Relaxed structures from a DFT study of these cases:
- a Si vacancy with added H near the interface of SiO2 on Si(001) (model 3)
- a Si vacancy near the interface of SiO2 on Si(001) (model 3)

They can include metastable forms and reference structures, such as a clean host or a free molecule. Learned potentials proposed many of the starting structures, and made any amorphous part.

A periodic cell (H6O69Si132, charge +2), relaxed in r2SCAN:
207
Lattice="10.8886 0 0 0 10.8886 0 0.5359 0.1607 30.0152" pbc="T T T"
O 2.788 8.168 0.156
O 8.308 2.674 0.261
Si 4.38 4.09 0.622
Si 1.631 7.078 0.583
Si 3.915 9.291 0.592
Si 1.256 1.244 0.698
Si 7.424 7.328 0.736
Si 9.103 9.068 0.697
Si 7.223 1.542 0.763
Si 9.431 3.742 0.817
Si 2.788 5.382 1.851
Si 5.551 8.162 1.925
Si 8.292 5.478 1.969
Si 0.048 8.178 1.962
Si 2.8 10.882 1.966
Si 5.638 2.738 2.066
Si 8.271 10.8 2.09
Si 10.924 2.579 2.178
Si 4.185 6.725 3.243
Si 4.196 1.338 3.319
Si 1.461 4.053 3.312
Si 1.424 9.523 3.329
Si 6.949 4.119 3.396
Si 9.681 6.751 3.367
Si 6.81 9.516 3.389
Si 9.602 1.224 3.492
Si 2.812 8.098 4.645
Si 2.815 2.688 4.693
Si 0.123 5.381 4.739
Si 5.507 5.427 4.728
Si 8.234 8.114 4.697
Si 8.248 2.671 4.768
Si 0.1 10.791 4.818
Si 5.494 10.87 4.763
Si 1.456 1.325 6.076
Si 6.884 1.301 6.117
Si 4.172 4.027 6.069
Si 9.628 4.02 6.081
Si 1.484 6.747 6.066
Si 6.868 6.78 6.079
Si 9.588 9.434 6.107
Si 4.139 9.458 6.055
Si 8.22 5.372 7.414
Si 10.966 8.069 7.44
Si 2.793 10.822 7.429
Si 10.954 2.646 7.463
Si 5.524 2.666 7.46
Si 2.822 5.382 7.466
Si 5.505 8.137 7.475
Si 8.231 10.795 7.5
Si 4.177 1.268 8.772
Si 9.587 1.285 8.837
Si 1.431 4.005 8.783
Si 6.89 4.016 8.806
Si 4.188 6.737 8.835
Si 9.57 6.712 8.763
Si 1.424 9.463 8.765
Si 6.868 9.445 8.9
Si 2.806 2.619 10.104
Si 10.905 5.352 10.114
Si 2.779 8.122 10.145
Si 8.216 2.659 10.219
Si 5.564 5.362 10.215
Si 8.216 7.971 10.229
Si 10.945 10.773 10.17
Si 5.507 10.879 10.249
Si 1.509 1.217 11.444
Si 1.309 6.783 11.398
Si 4.106 4.017 11.453
Si 9.629 3.985 11.543
Si 4.193 9.406 11.53
Si 9.53 9.421 11.504
Si 6.803 1.427 11.664
Si 6.985 6.517 11.723
Si 2.685 5.43 12.66
Si 11.046 2.583 12.753
Si 5.562 8.002 12.887
Si 10.835 8.015 12.871
Si 2.811 10.764 12.879
Si 8.145 10.769 12.851
Si 5.344 2.85 13.084
Si 8.383 5.057 13.269
Si 9.613 1.257 14.011
Si 1.448 4.042 14.051
Si 4.109 6.604 14.068
Si 1.404 9.344 14.095
Si 4.096 1.27 14.278
Si 6.828 9.408 14.291
Si 9.641 6.686 14.46
Si 4.914 4.502 14.968
Si 8.457 2.915 15.193
Si 3.059 3.035 15.431
Si 2.893 8.13 15.439
Si 10.915 10.727 15.372
Si 0.372 5.389 15.641
Si 5.585 10.937 15.628
Si 8.116 8.042 15.76
O 1.096 0.838 16.111
Si 7.322 1.326 16.721
Si 10.153 3.638 16.67
Si 4.05 9.621 16.831
Si 9.361 9.738 16.845
Si 2.021 6.589 16.913
O 2.43 2.805 16.964
Si 5.036 5.442 17.139
O 8.399 0.158 17.204
Si 0.954 2.08 17.153
O 3.437 5.851 17.369
Si 6.8 7.084 17.536
H 3.025 10.496 17.466
O 6.938 2.186 18.044
H 9.63 3.978 18.004
O 5.331 4.285 18.233
O 1.194 7.225 18.168
O 10.075 9.057 18.159
Si 5.366 8.651 18.478
O 0.554 1.394 18.558
Si 6.547 3.483 18.934
O 9.665 6.53 18.941
Si 10.738 7.756 18.909
O 7.814 4.485 19.124
Si 8.129 6.086 19.284
O 5.926 9.977 19.264
O 4.662 7.685 19.603
Si 11.055 1.354 20.134
O 5.997 3.002 20.35
O 11.181 8.242 20.379
O 9.45 1.281 20.455
O 0.761 2.722 20.711
O 0.804 10.873 20.744
Si 5.702 10.496 20.792
O 4.648 0.821 20.893
O 3.376 3.105 20.921
O 7.921 6.423 20.863
Si 4.784 2.399 21.231
Si 4.618 7.76 21.228
O 7.125 0.151 21.293
O 1.696 5.073 21.418
Si 11.017 9.525 21.355
O 9.424 9.792 21.537
Si 8.69 0.347 21.564
Si 1.917 3.454 21.556
O 3.105 7.406 21.654
O 5.109 9.25 21.651
O 5.587 6.675 21.918
Si 7.085 6.168 22.235
Si 2.392 6.158 22.395
O 7.067 4.604 22.671
O 5.237 2.638 22.766
O 0.797 9.208 22.782
O 8.823 0.992 23.036
O 1.728 2.875 23.047
O 3.532 5.306 23.168
O 1.36 6.736 23.487
O 7.681 7.043 23.456
Si 6.264 3.552 23.619
H 2.19 3.265 23.795
Si 0.679 8.119 23.967
O 10.037 7.792 24.287
O 7.246 2.562 24.435
Si 8.126 1.204 24.471
O 5.415 4.409 24.706
Si 3.977 5.135 24.698
Si 8.611 7.259 24.759
O 7.218 10.792 24.881
O 2.813 4.188 25.334
O 1.382 8.691 25.29
O 4.056 6.579 25.399
O 9.326 1.409 25.537
O 8.746 5.832 25.537
O 5.468 8.829 25.732
O 8 8.389 25.756
Si 6.908 9.572 25.913
H 2.847 10.665 25.915
O 0.752 2.687 26.128
Si 4.559 7.688 26.458
Si 2.167 9.483 26.452
Si 10.159 2.23 26.634
Si 2.024 3.56 26.592
O 9.36 3.603 26.995
Si 8.949 5.176 26.997
O 3.271 8.448 27.083
O 3.066 2.6 27.371
O 5.217 4.171 27.442
O 6.927 10.22 27.41
O 1.592 4.781 27.557
O 5.399 6.862 27.594
O 1.11 9.964 27.591
O 5.344 1.455 27.744
O 7.568 5.318 27.823
O 10.131 6.021 27.753
O 10.364 1.204 27.891
Si 4.523 2.817 28.017
Si 5.992 5.444 28.106
Si 6.123 0.233 28.47
Si 0.553 5.505 28.546
Si 10.999 10.76 28.568
O 9.876 9.725 29.153
O 1.358 6.703 29.283
H 7.672 7.241 29.324
O 5.076 10.174 29.285
O 7.172 0.912 29.494
O 4.378 3.087 29.617
O 10.924 4.419 29.629
H 2.317 2.322 29.703
O 5.756 5.332 29.726
O 0.879 0.294 29.936

A periodic cell (H6O69Si132, charge +1, net moment 1 μB), relaxed in r2SCAN:
207
Lattice="10.8886 0 0 0 10.8886 0 0.5359 0.1607 30.0152" pbc="T T T"
O 2.784 8.161 0.152
O 8.299 2.669 0.258
Si 4.378 4.084 0.638
Si 1.63 7.071 0.599
Si 3.91 9.283 0.604
Si 1.256 1.242 0.715
Si 9.104 9.064 0.714
Si 7.218 1.538 0.777
Si 9.422 3.735 0.828
Si 7.424 7.327 0.75
Si 2.783 5.374 1.851
Si 5.546 8.157 1.929
Si 8.291 5.471 1.972
Si 0.049 8.17 1.966
Si 2.799 10.874 1.972
Si 5.637 2.733 2.071
Si 8.264 10.796 2.093
Si 10.91 2.571 2.183
Si 4.193 1.332 3.328
Si 1.456 4.043 3.317
Si 4.182 6.715 3.251
Si 1.421 9.516 3.341
Si 6.948 4.114 3.407
Si 9.68 6.744 3.375
Si 6.805 9.51 3.397
Si 9.597 1.214 3.506
Si 2.809 8.089 4.643
Si 2.81 2.681 4.692
Si 0.12 5.372 4.74
Si 5.504 5.418 4.729
Si 8.231 8.107 4.696
Si 8.245 2.662 4.769
Si 0.098 10.784 4.821
Si 5.49 10.862 4.766
Si 1.452 1.32 6.082
Si 6.88 1.295 6.123
Si 4.167 4.018 6.075
Si 9.624 4.013 6.087
Si 1.481 6.741 6.069
Si 6.864 6.774 6.083
Si 4.132 9.449 6.059
Si 9.584 9.427 6.112
Si 8.214 5.365 7.411
Si 10.961 8.06 7.437
Si 2.788 10.815 7.425
Si 10.95 2.639 7.462
Si 5.519 2.657 7.457
Si 2.819 5.375 7.46
Si 5.502 8.13 7.473
Si 8.229 10.787 7.498
Si 4.172 1.259 8.774
Si 9.582 1.28 8.84
Si 1.427 4.001 8.784
Si 6.882 4.009 8.807
Si 4.182 6.731 8.836
Si 9.565 6.705 8.764
Si 1.417 9.457 8.765
Si 6.863 9.44 8.902
Si 2.801 2.611 10.095
Si 10.9 5.344 10.107
Si 2.775 8.116 10.137
Si 8.21 2.654 10.213
Si 5.556 5.353 10.209
Si 8.211 7.964 10.224
Si 10.939 10.767 10.164
Si 5.503 10.871 10.245
Si 1.505 1.211 11.441
Si 1.3 6.779 11.394
Si 4.096 4.009 11.452
Si 9.622 3.982 11.543
Si 4.187 9.398 11.529
Si 9.521 9.418 11.502
Si 6.797 1.422 11.661
Si 6.975 6.512 11.72
Si 2.675 5.425 12.649
Si 11.04 2.576 12.738
Si 8.139 10.768 12.847
Si 5.556 7.992 12.879
Si 10.829 8.013 12.862
Si 2.806 10.755 12.869
Si 5.336 2.839 13.078
Si 8.373 5.056 13.26
Si 9.608 1.258 14.006
Si 1.439 4.035 14.041
Si 4.103 6.591 14.06
Si 1.396 9.341 14.09
Si 4.083 1.263 14.273
Si 6.818 9.403 14.285
Si 9.636 6.684 14.451
Si 4.904 4.485 14.958
Si 8.446 2.918 15.18
Si 3.046 3.028 15.417
Si 2.887 8.121 15.426
Si 10.908 10.723 15.363
Si 0.364 5.385 15.627
Si 5.577 10.933 15.619
Si 8.111 8.038 15.746
O 1.086 0.821 16.126
Si 7.317 1.326 16.705
Si 10.145 3.633 16.655
Si 4.045 9.611 16.823
Si 9.351 9.735 16.829
Si 2.015 6.581 16.898
O 2.421 2.801 16.957
Si 0.944 2.081 17.144
Si 5.028 5.428 17.12
O 8.391 0.155 17.199
O 3.431 5.846 17.366
Si 6.792 7.074 17.521
H 3.021 10.48 17.466
O 6.932 2.18 18.037
H 9.621 3.971 17.99
O 10.066 9.053 18.149
O 5.324 4.284 18.232
O 1.187 7.217 18.157
Si 5.361 8.639 18.465
O 0.551 1.411 18.563
Si 6.54 3.478 18.923
O 9.656 6.526 18.938
Si 10.73 7.751 18.891
O 7.807 4.479 19.127
Si 8.117 6.082 19.272
O 5.925 9.962 19.263
O 4.657 7.679 19.601
Si 11.047 1.353 20.131
O 5.989 2.994 20.341
O 11.175 8.236 20.365
O 9.442 1.276 20.456
O 0.749 2.712 20.735
O 0.794 10.867 20.736
Si 5.697 10.485 20.785
O 4.643 0.812 20.889
O 3.368 3.093 20.925
O 7.913 6.419 20.857
Si 4.781 2.39 21.224
Si 4.615 7.753 21.223
O 7.116 0.144 21.295
Si 11.009 9.516 21.342
O 1.692 5.062 21.426
O 9.416 9.783 21.529
Si 8.682 0.338 21.561
Si 1.913 3.444 21.566
O 3.102 7.397 21.654
O 5.101 9.244 21.651
O 5.583 6.671 21.921
Si 7.082 6.164 22.229
Si 2.389 6.151 22.398
O 7.062 4.598 22.667
O 5.236 2.628 22.759
O 0.789 9.199 22.769
O 8.819 0.977 23.036
O 1.733 2.869 23.061
O 3.528 5.3 23.173
O 1.355 6.732 23.486
O 7.682 7.033 23.454
Si 6.261 3.544 23.613
H 2.191 3.265 23.808
Si 0.675 8.117 23.961
O 10.032 7.793 24.286
O 7.245 2.555 24.427
Si 8.125 1.196 24.472
O 5.41 4.396 24.702
Si 3.975 5.128 24.703
Si 8.608 7.254 24.76
O 7.216 10.787 24.887
O 2.808 4.186 25.341
O 1.384 8.697 25.277
O 4.06 6.574 25.398
O 9.328 1.407 25.532
O 8.749 5.829 25.538
O 5.464 8.825 25.74
O 7.995 8.384 25.753
Si 6.904 9.569 25.923
H 2.848 10.659 25.923
O 0.751 2.682 26.134
Si 4.556 7.681 26.464
Si 2.161 9.478 26.454
Si 10.157 2.224 26.639
Si 2.023 3.556 26.604
O 9.354 3.598 26.989
Si 8.948 5.172 27.002
O 3.26 8.436 27.079
O 3.069 2.595 27.373
O 5.218 4.164 27.442
O 6.924 10.217 27.416
O 1.589 4.777 27.564
O 5.394 6.854 27.597
O 1.095 9.957 27.581
O 5.341 1.446 27.746
O 7.564 5.317 27.818
O 10.133 6.013 27.752
O 10.356 1.195 27.889
Si 4.525 2.81 28.025
Si 5.99 5.437 28.116
Si 6.119 0.226 28.484
Si 0.55 5.497 28.56
Si 10.997 10.754 28.576
O 9.877 9.722 29.164
O 1.353 6.695 29.292
H 7.675 7.241 29.336
O 5.071 10.164 29.288
O 7.167 0.91 29.5
O 4.383 3.082 29.621
O 10.914 4.405 29.628
H 2.321 2.331 29.731
O 5.754 5.323 29.73
O 0.895 0.297 29.924

A periodic cell (H6O69Si132), relaxed in r2SCAN:
207
Lattice="10.8886 0 0 0 10.8886 0 0.5359 0.1607 30.0152" pbc="T T T"
O 2.777 8.175 0.14
O 8.284 2.686 0.254
Si 1.622 7.088 0.608
Si 3.903 9.297 0.602
Si 1.252 1.277 0.725
Si 4.375 4.096 0.653
Si 9.106 9.087 0.731
Si 7.211 1.553 0.795
Si 9.403 3.754 0.833
Si 7.423 7.357 0.757
Si 2.776 5.391 1.846
Si 5.539 8.181 1.927
Si 8.284 5.496 1.964
Si 0.049 8.187 1.97
Si 2.795 10.894 1.96
Si 5.633 2.751 2.082
Si 8.26 10.816 2.1
Si 10.892 2.595 2.184
Si 4.183 1.343 3.337
Si 1.448 4.06 3.321
Si 4.178 6.735 3.255
Si 1.418 9.541 3.346
Si 6.943 4.149 3.41
Si 9.671 6.762 3.378
Si 6.797 9.529 3.404
Si 9.591 1.235 3.52
Si 2.806 8.112 4.632
Si 2.804 2.698 4.689
Si 0.108 5.389 4.737
Si 5.502 5.445 4.731
Si 8.222 8.125 4.695
Si 8.233 2.693 4.754
Si 0.099 10.81 4.821
Si 5.479 10.871 4.772
Si 1.453 1.34 6.097
Si 6.86 1.338 6.107
Si 4.166 4.037 6.071
Si 9.609 4.031 6.091
Si 1.473 6.765 6.056
Si 6.856 6.804 6.104
Si 4.122 9.452 6.079
Si 9.574 9.453 6.106
Si 2.812 5.392 7.432
Si 8.201 5.38 7.413
Si 10.959 8.086 7.415
Si 2.793 10.835 7.434
Si 5.502 2.676 7.459
Si 10.937 2.657 7.457
Si 5.494 8.149 7.512
Si 8.211 10.835 7.458
Si 9.56 6.738 8.74
Si 4.166 1.286 8.806
Si 9.564 1.29 8.833
Si 1.42 4.032 8.76
Si 6.874 4.013 8.821
Si 1.413 9.473 8.761
Si 4.157 6.704 8.858
Si 6.833 9.563 8.895
Si 2.757 2.623 10.094
Si 10.919 5.379 10.071
Si 2.779 8.137 10.127
Si 8.194 8.072 10.114
Si 10.92 10.776 10.147
Si 8.212 2.663 10.218
Si 5.529 0.112 10.337
Si 5.51 5.277 10.251
Si 1.436 1.241 11.447
Si 1.316 6.792 11.385
Si 4.064 3.867 11.547
Si 9.632 4.027 11.486
Si 6.921 6.68 11.531
Si 9.514 9.427 11.48
Si 4.166 9.459 11.513
Si 6.831 1.598 11.861
Si 2.687 5.406 12.638
Si 10.984 2.605 12.773
Si 5.532 8.046 12.832
Si 2.748 10.761 12.848
Si 8.255 5.288 12.924
Si 10.806 8.001 12.857
Si 8.154 10.774 12.854
Si 6.937 3.535 13.835
Si 1.439 4.054 14.035
Si 4.149 6.571 14.019
Si 9.665 1.152 14.062
Si 4.092 1.288 14.117
Si 1.391 9.29 14.107
Si 6.829 9.39 14.274
Si 9.574 6.646 14.393
Si 5.007 4.538 14.966
Si 3.132 3.052 15.292
Si 8.443 2.577 15.427
Si 2.902 8.058 15.392
Si 10.932 10.64 15.42
Si 5.581 10.96 15.539
Si 0.305 5.354 15.606
Si 8.092 7.981 15.729
O 1.119 0.739 16.174
Si 10.189 3.57 16.691
Si 4.044 9.602 16.726
O 2.527 2.749 16.841
Si 7.316 1.133 16.871
Si 2.005 6.534 16.884
Si 9.346 9.619 16.868
Si 1.048 2.056 17.119
Si 5.013 5.394 17.126
O 3.409 5.794 17.371
H 3.025 10.427 17.431
O 8.318 10.809 17.39
Si 6.788 7.036 17.538
H 9.733 3.886 18.058
O 6.874 2.031 18.17
O 5.324 4.204 18.194
O 1.213 7.14 18.182
O 10.086 8.937 18.168
Si 5.358 8.642 18.409
O 0.71 1.456 18.593
Si 6.519 3.414 18.936
Si 10.751 7.651 18.915
O 9.682 6.421 18.952
O 7.8 4.41 19.094
O 5.883 9.978 19.213
Si 8.129 6.011 19.262
O 4.604 7.712 19.547
Si 11.101 1.321 20.124
O 9.484 1.227 20.401
O 5.963 3.041 20.39
O 11.177 8.159 20.392
Si 5.702 10.478 20.745
O 0.819 10.807 20.703
O 0.735 2.658 20.833
O 4.66 0.809 20.893
O 7.94 6.344 20.852
O 3.349 3.061 20.968
O 7.141 0.116 21.226
Si 4.608 7.749 21.169
Si 4.775 2.382 21.255
Si 11.022 9.471 21.33
Si 8.702 0.316 21.514
O 1.689 5.037 21.463
O 9.432 9.757 21.518
Si 1.905 3.419 21.625
O 3.107 7.378 21.634
O 5.115 9.23 21.612
O 5.589 6.657 21.835
Si 7.072 6.143 22.207
Si 2.406 6.14 22.405
O 7.037 4.588 22.676
O 5.228 2.6 22.794
O 0.796 9.181 22.769
O 8.81 0.975 22.986
O 1.75 2.872 23.132
O 3.559 5.302 23.178
O 7.648 7.028 23.436
O 1.386 6.727 23.502
Si 6.257 3.529 23.63
H 2.193 3.303 23.87
Si 0.668 8.1 23.96
O 10.019 7.752 24.236
Si 8.152 1.194 24.442
O 7.266 2.551 24.422
O 5.412 4.377 24.725
Si 3.991 5.136 24.715
Si 8.59 7.244 24.735
O 7.246 10.788 24.876
O 1.335 8.682 25.295
O 2.807 4.223 25.358
O 4.097 6.59 25.386
O 9.375 1.416 25.476
O 8.723 5.824 25.522
O 8.004 8.388 25.73
O 5.476 8.845 25.75
Si 6.922 9.581 25.924
H 2.824 10.642 25.884
O 0.761 2.709 26.147
Si 2.144 9.473 26.449
Si 4.57 7.695 26.468
Si 10.163 2.231 26.619
Si 2.036 3.575 26.626
O 9.335 3.592 26.957
Si 8.946 5.171 26.988
O 3.256 8.436 27.059
O 3.089 2.603 27.366
O 5.23 4.176 27.447
O 6.947 10.237 27.411
O 1.614 4.786 27.598
O 5.402 6.865 27.6
O 1.098 9.969 27.583
O 5.357 1.456 27.743
O 10.15 6.007 27.708
O 7.573 5.33 27.82
O 10.343 1.191 27.859
Si 4.542 2.819 28.032
Si 5.998 5.448 28.129
Si 6.128 0.233 28.49
Si 0.547 5.51 28.567
Si 10.996 10.77 28.577
O 9.884 9.74 29.172
O 1.331 6.716 29.3
H 7.678 7.276 29.338
O 5.073 10.162 29.27
O 7.164 0.915 29.514
O 4.397 3.091 29.622
O 10.884 4.418 29.616
O 5.758 5.333 29.737
H 2.319 2.38 29.752
O 0.901 0.342 29.904

A periodic cell (H6O69Si132), relaxed in r2SCAN:
207
Lattice="10.8886 0 0 0 10.8886 0 0.5359 0.1607 30.0152" pbc="T T T"
O 2.828 8.18 0.171
O 8.33 2.693 0.267
Si 4.434 4.095 0.643
Si 1.678 7.084 0.628
Si 3.946 9.304 0.646
Si 1.306 1.276 0.733
Si 7.261 1.548 0.795
Si 7.474 7.364 0.791
Si 9.164 9.091 0.763
Si 9.446 3.759 0.856
Si 2.844 5.392 1.863
Si 2.84 0.017 1.998
Si 8.336 5.504 2.002
Si 0.11 8.19 1.995
Si 5.593 8.196 1.962
Si 5.693 2.756 2.084
Si 8.315 10.829 2.119
Si 0.052 2.594 2.198
Si 1.505 4.067 3.337
Si 4.237 6.748 3.286
Si 4.239 1.371 3.358
Si 6.996 4.145 3.44
Si 9.731 6.777 3.408
Si 6.856 9.549 3.432
Si 1.47 9.55 3.381
Si 9.641 1.246 3.548
Si 2.864 2.725 4.723
Si 2.867 8.133 4.669
Si 8.29 8.152 4.722
Si 8.314 2.716 4.799
Si 0.183 5.413 4.762
Si 5.558 5.451 4.758
Si 5.548 10.912 4.793
Si 0.154 10.83 4.852
Si 1.515 1.362 6.126
Si 6.923 1.378 6.146
Si 9.717 4.049 6.137
Si 4.196 4.087 6.124
Si 1.53 6.795 6.103
Si 6.945 6.795 6.108
Si 4.195 9.495 6.095
Si 9.633 9.483 6.149
Si 8.314 5.405 7.449
Si 0.177 2.702 7.532
Si 5.567 2.744 7.483
Si 2.841 5.441 7.523
Si 5.572 8.147 7.468
Si 11.019 8.12 7.466
Si 2.857 10.871 7.464
Si 8.293 10.891 7.499
Si 4.207 1.374 8.811
Si 6.955 4.076 8.847
Si 9.675 6.736 8.819
Si 1.48 9.51 8.806
Si 6.918 9.513 8.833
Si 9.658 1.366 8.88
Si 1.508 4.064 8.94
Si 4.233 6.789 8.873
Si 8.301 8.102 10.127
Si 5.539 10.902 10.149
Si 5.628 5.429 10.235
Si 2.833 8.168 10.183
Si 11.039 10.87 10.185
Si 2.965 2.731 10.279
Si 8.27 2.721 10.259
Si 10.94 5.387 10.283
Si 1.504 1.381 11.528
Si 1.533 6.725 11.526
Si 9.677 9.419 11.451
Si 4.145 9.618 11.511
Si 6.894 1.302 11.562
Si 6.943 6.834 11.591
Si 4.449 4.024 11.713
Si 9.482 4.119 11.745
Si 8.253 10.718 12.746
Si 10.999 8.06 12.822
Si 5.54 8.275 12.783
Si 11.006 2.715 12.863
Si 2.983 5.431 12.887
Si 2.843 0.076 12.952
Si 5.839 2.614 13.231
Si 8.054 5.552 13.261
Si 9.563 1.237 13.996
Si 1.438 9.456 14.097
Si 1.562 4.074 14.159
Si 4.309 6.918 14.182
Si 6.879 9.51 14.25
Si 4.201 1.373 14.445
Si 9.676 6.849 14.359
Si 8.005 2.565 15.102
Si 6.023 5.78 15.367
Si 10.884 10.751 15.374
Si 11.084 5.371 15.541
Si 2.796 8.171 15.486
Si 2.99 3.01 15.721
Si 8.267 8.228 15.66
Si 5.541 10.822 15.719
O 1.031 0.913 16.094
Si 9.797 3.616 16.403
Si 4.385 4.628 16.632
Si 1.84 6.51 16.827
Si 7.242 1.132 16.852
Si 3.963 9.56 16.923
Si 9.419 9.778 16.89
Si 0.635 2.114 17.116
O 2.11 2.825 17.154
O 3.215 5.673 17.196
Si 6.919 7.099 17.216
O 8.399 10.976 17.393
H 3.073 10.518 17.642
H 9.277 4.025 17.716
O 5.163 4.092 17.956
O 6.841 2.048 18.142
O 1.142 7.119 18.176
O 10.068 8.976 18.172
Si 5.386 8.486 18.379
O 11.036 1.419 18.492
Si 6.359 3.439 18.812
O 9.598 6.428 18.923
Si 10.681 7.646 18.896
O 7.603 4.466 18.996
Si 8.015 6.043 19.126
O 5.997 9.787 19.215
O 4.83 7.46 19.542
Si 10.842 1.294 20.087
O 5.756 3.137 20.262
O 11.105 8.12 20.384
O 9.268 1.205 20.504
O 0.646 10.795 20.595
O 4.657 0.781 20.687
O 0.613 2.613 20.711
O 7.739 6.396 20.708
Si 5.64 10.389 20.687
O 3.211 2.929 20.996
Si 4.584 7.649 21.138
Si 4.691 2.334 21.158
Si 10.932 9.451 21.287
O 1.575 4.962 21.411
O 7.011 10.88 21.368
O 3.057 7.238 21.459
O 4.897 9.2 21.51
O 9.339 9.681 21.518
Si 8.576 0.218 21.599
Si 1.755 3.341 21.577
O 5.544 6.701 22.019
Si 7.047 6.128 22.158
Si 2.324 6.078 22.312
O 7.007 4.555 22.578
O 5.234 2.52 22.676
O 0.772 9.222 22.705
O 8.775 0.848 23.068
O 1.517 2.829 23.088
O 3.453 5.245 23.121
O 1.34 6.751 23.395
O 7.776 6.946 23.354
Si 6.223 3.485 23.527
H 1.986 3.235 23.824
Si 0.682 8.138 23.901
O 10.046 7.827 24.269
O 7.231 2.537 24.36
Si 8.101 1.178 24.49
O 5.354 4.324 24.61
Si 3.94 5.096 24.643
Si 8.627 7.233 24.7
O 7.177 10.801 24.953
O 1.423 8.719 25.197
O 2.776 4.189 25.331
O 4.088 6.545 25.329
O 9.319 1.444 25.521
O 8.802 5.831 25.512
O 7.952 8.351 25.67
O 5.436 8.82 25.753
Si 6.886 9.542 25.942
H 2.898 10.629 25.945
O 0.775 2.673 26.168
Si 4.542 7.639 26.434
Si 2.167 9.454 26.428
Si 10.165 2.229 26.644
Si 2.053 3.55 26.628
O 9.378 3.613 26.989
Si 8.998 5.195 26.99
O 3.224 8.362 27.044
O 3.134 2.599 27.359
O 5.309 4.135 27.418
O 1.079 9.939 27.531
O 6.946 10.153 27.45
O 1.64 4.762 27.606
O 5.385 6.818 27.561
O 5.398 1.425 27.743
O 10.199 6.024 27.726
O 7.612 5.374 27.796
O 10.35 1.179 27.874
Si 4.594 2.799 28.021
Si 6.034 5.431 28.101
Si 6.166 0.21 28.509
Si 0.593 5.509 28.581
Si 11.038 10.762 28.568
O 9.941 9.744 29.207
O 1.396 6.704 29.316
O 5.101 10.179 29.319
H 7.726 7.277 29.374
O 7.22 0.907 29.509
O 4.459 3.087 29.611
O 10.922 4.431 29.64
O 5.802 5.329 29.711
H 2.391 2.411 29.803
O 1.008 0.346 29.851
